Relaxed crystal structures

AgCo2O4 (C2/m), relaxed in r2SCAN+U:
{"group": "C2/m", "cell": {"a": 16.833, "b": 2.999, "c": 2.962, "beta": 90.82}, "sites": [["Ag", "2a", 0, 0, 0], ["Co", "4i", 0.3184, 0, 0.7395], ["O", "4i", 0.1993, 0, 0.751], ["O", "4i", 0.4229, 0, 0.7629]]}

AgCo2O4 (P2/m), relaxed in r2SCAN+U:
{"group": "P2/m", "cell": {"a": 4.893, "b": 2.813, "c": 6.38, "beta": 106.6}, "sites": [["Ag", "1a", 0, 0, 0], ["Co", "1f", 0, 0.5, 0.5], ["Co", "1g", 0.5, 0, 0.5], ["O", "2m", 0.1084, 0, 0.3412], ["O", "2n", 0.6077, 0.5, 0.3458]]}

AgCo2O4 (Pmmn), relaxed in r2SCAN+U:
{"group": "Pmmn", "origin": 2, "cell": {"a": 5.637, "b": 11.411, "c": 4.859}, "sites": [["Ag", "2a", 0.25, 0.25, 0.5338], ["Ag", "2b", 0.25, 0.75, 0.8483], ["Co", "4c", 0, 0, 0], ["Co", "4e", 0.25, -0.0027, 0.4981], ["O", "8g", 0.0011, 0.0861, 0.3296], ["O", "4e", 0.25, 0.0837, 0.8325], ["O", "4e", 0.25, -0.0851, 0.1594]]}

AgCo2O4 (Cm), relaxed in r2SCAN+U:
{"group": "Cm", "cell": {"a": 12.594, "b": 2.842, "c": 4.857, "beta": 109.12}, "sites": [["Ag", "2a", 0, 0, 0], ["Co", "2a", 0.2459, 0, 0.7502], ["Co", "2a", 0.7529, 0, 0.266], ["O", "2a", 0.1706, 0, 0.0277], ["O", "2a", 0.6677, 0, 0.5211], ["O", "2a", 0.3307, 0, 0.505], ["O", "2a", 0.8293, 0, 0.9841]]}

AgCo2O4 (Imma), relaxed in r2SCAN+U:
{"group": "Imma", "cell": {"a": 6.18, "b": 5.911, "c": 7.821}, "sites": [["Ag", "4e", 0, 0.25, 0.1001], ["Co", "4b", 0, 0, 0.5], ["Co", "4d", 0.25, 0.25, 0.75], ["O", "8h", 0, 0.5488, 0.259], ["O", "8i", 0.3059, 0.25, 0.9912]]}

AgCo2O4 (P2/c), relaxed in r2SCAN+U:
{"group": "P2/c", "cell": {"a": 6.305, "b": 5.639, "c": 4.879, "beta": 104.76}, "sites": [["Ag", "2e", 0, 0.1435, 0.25], ["Co", "2f", 0.5, 0.8722, 0.25], ["Co", "2f", 0.5, 0.3784, 0.25], ["O", "4g", 0.3422, 0.1273, 0.3633], ["O", "4g", 0.3443, 0.6228, 0.3669]]}

AgCo2O4 (Pbcm), relaxed in r2SCAN+U:
{"group": "Pbcm", "cell": {"a": 5.639, "b": 4.879, "c": 12.195}, "sites": [["Ag", "4d", 0.8565, 0.5853, 0.25], ["Co", "4c", 0.8722, 0.25, 0], ["Co", "4c", 0.3784, 0.25, 0], ["O", "8e", 0.8727, 0.5847, 0.0789], ["O", "8e", 0.3772, 0.5819, 0.0779]]}

AgCo2O4 (C2/m), relaxed in r2SCAN+U:
{"group": "C2/m", "cell": {"a": 12.555, "b": 2.852, "c": 13.128, "beta": 116.28}, "sites": [["Ag", "2a", 0, 0, 0], ["Ag", "4i", 0.377, 0, 0.7828], ["Co", "4i", 0.0779, 0, 0.6897], ["Co", "4i", 0.3088, 0, 0.1029], ["Co", "4i", 0.3396, 0, 0.4866], ["O", "4i", 0.0659, 0, 0.4382], ["O", "4i", 0.1567, 0, 0.9747], ["O", "4i", 0.2262, 0, 0.821], ["O", "4i", 0.2674, 0, 0.5836], ["O", "4i", 0.3771, 0, 0.3711], ["O", "4i", 0.4595, 0, 0.2338]]}

AgCo2O4 (P2/c), relaxed in HSE06:
{"group": "P2/c", "cell": {"a": 6.349, "b": 5.619, "c": 4.853, "beta": 105.18}, "sites": [["Ag", "2e", 0, 0.1566, 0.25], ["Co", "2f", 0.5, 0.8727, 0.25], ["Co", "2f", 0.5, 0.3783, 0.25], ["O", "4g", 0.3443, 0.1286, 0.3613], ["O", "4g", 0.3474, 0.6219, 0.3664]]}

AgCo2O4 (C2/m), relaxed in HSE06:
{"group": "C2/m", "cell": {"a": 12.605, "b": 2.843, "c": 13.056, "beta": 115.78}, "sites": [["Ag", "2a", 0, 0, 0], ["Ag", "4i", 0.3771, 0, 0.7825], ["Co", "4i", 0.0774, 0, 0.6889], ["Co", "4i", 0.3088, 0, 0.1031], ["Co", "4i", 0.3399, 0, 0.4882], ["O", "4i", 0.0666, 0, 0.4355], ["O", "4i", 0.1585, 0, 0.9758], ["O", "4i", 0.2231, 0, 0.8182], ["O", "4i", 0.2641, 0, 0.5813], ["O", "4i", 0.3818, 0, 0.3758], ["O", "4i", 0.4576, 0, 0.2341]]}
